Relaxed structures from a DFT study of the reaction C2H5O* + H* → EtOH at a full inhibitor layer of ethanol (bound by EtOH + OH* → C2H5O* + H2O; 5.4 per nm²) on amorphous Al2O3 with 7.2 OH per nm²

They can include metastable forms and reference structures, such as a clean host or a free molecule. Learned potentials proposed many of the starting structures, and made any amorphous part.

A slab (Al36C10H32O60), relaxed in r2SCAN+rVV10 with the first 52 atoms held:
138
Lattice="10.3634 0 0 -0.0736 10.699 0 0 0 30" pbc="T T F"
H 0.559 4.656 6
H 9.607 0.713 6.199
H 5.632 10.403 6.731
O 0.467 5.129 6.829
O 9.748 10.666 6.761
H 9.216 6.821 7.071
O 5.081 10.394 7.52
H 5.85 3.325 7.611
H 1.074 0.032 7.696
O 8.667 6.339 7.703
O 9.895 2.857 7.856
O 7.309 9.059 7.923
O 7.394 1.112 8.008
O 5.21 2.731 8.013
O 2.407 3.369 8.13
Al 9.449 4.684 8.081
Al 1.776 5.05 8.104
O 2.843 6.349 8.106
Al 8.641 10.293 8.097
O 1.708 0.529 8.281
Al 1.059 2.227 8.485
Al 5.694 1.061 8.626
O 7.882 4.029 8.639
O 9.609 8.793 8.656
Al 8.473 2.212 8.85
Al 5.698 9.097 8.78
Al 8.071 7.672 8.858
O 3.776 9.044 9.201
Al 3.864 3.176 9.336
O 0.419 4.942 9.326
O 9.387 0.712 9.424
Al 3.141 7.388 9.432
O 4.031 1.361 9.509
O 6.329 7.542 9.528
Al 2.936 10.63 9.5
O 5.972 10.427 9.972
Al 6.879 4.149 10.114
O 0.801 2.328 10.245
O 5.134 4.168 10.174
Al 10.305 8.272 10.16
O 1.593 7.613 10.329
O 9.011 7.104 10.36
O 7.605 2.534 10.503
O 2.728 4.054 10.619
Al 0.226 0.58 10.739
O 4.096 6.629 10.674
Al 0.954 4.024 10.781
O 1.936 10.629 10.955
O 7.274 5.504 11.122
Al 5.875 6.843 11.183
O 9.971 9.604 11.252
Al 4.009 4.947 11.604
Al 8.887 5.923 11.697
Al 5.943 10.139 11.685
O 10.114 4.598 11.979
Al 1.982 7.253 12.046
Al 8.068 1.758 12.064
O 9.823 1.356 12.199
O 6.332 8.412 12.207
O 7.304 0.262 12.418
O 2.495 5.645 12.612
O 5.22 5.951 12.612
O 4.452 10.597 12.625
O 0.326 7.492 12.73
Al 2.565 10.443 12.661
O 4.477 3.558 12.791
O 2.782 8.561 12.895
Al 10.076 9.195 12.902
O 7.511 2.975 13.176
O 2.287 1.471 13.316
O 8.692 5.982 13.5
O 0.912 10.241 13.567
Al 0.389 1.267 13.737
Al 3.494 2.559 13.814
Al 5.97 3.277 13.829
Al 9.825 4.423 13.868
Al 7.089 8.599 13.859
O 8.855 8.644 14.019
Al 2.326 5.427 14.349
Al 5.167 6.194 14.301
Al 5.023 0.066 14.379
O 0.207 2.918 14.369
Al 9.997 7.121 14.489
O 4.975 1.853 14.567
O 0.644 5.61 14.636
Al 2.848 8.396 14.673
O 6.54 7.173 14.752
O 6.531 10.038 14.808
O 9.399 0.855 14.946
O 6.03 4.737 14.895
O 3.519 6.697 14.883
O 2.939 3.862 14.962
Al 7.656 5.656 15.015
O 3.679 9.824 15.119
O 8.645 4.202 15.278
O 1.124 8.139 15.305
H 0.8 9.006 15.594
Al 7.998 0.092 15.685
Al 9.225 2.56 15.694
O 8.894 6.735 15.921
O 7.553 1.766 16.242
C 2.727 3.462 16.367
H 3.321 2.555 16.513
H 1.67 3.227 16.5
H 5.955 2.975 16.706
O 8.305 9.746 16.999
H 4.229 4.822 17.122
H 5.219 0.628 17.165
C 6.629 2.276 17.209
O 10.126 2.649 17.185
H 2.567 5.449 17.211
H 9.856 5.383 17.161
C 9.301 6.324 17.231
C 3.186 4.552 17.301
H 10.212 9.073 17.39
H 10.07 0.111 17.58
H 9.957 7.093 17.644
H 7.435 5.348 17.705
C 9.5 9.841 17.734
C 5.843 1.172 17.88
H 7.194 2.843 17.954
C 8.063 6.165 18.086
H 7.483 7.09 18.08
H 3.095 4.196 18.328
H 6.508 0.453 18.361
C 9.747 2.563 18.524
H 5.18 1.597 18.637
H 9.017 1.753 18.683
H 9.253 3.493 18.853
H 1.109 1.403 19.095
H 8.324 5.911 19.115
C 9.251 9.621 19.214
H 1.292 3.146 19.34
C 0.591 2.312 19.41
H 8.796 8.643 19.384
H 8.572 10.381 19.607
H 10.186 9.672 19.778
H 0.296 2.199 20.456
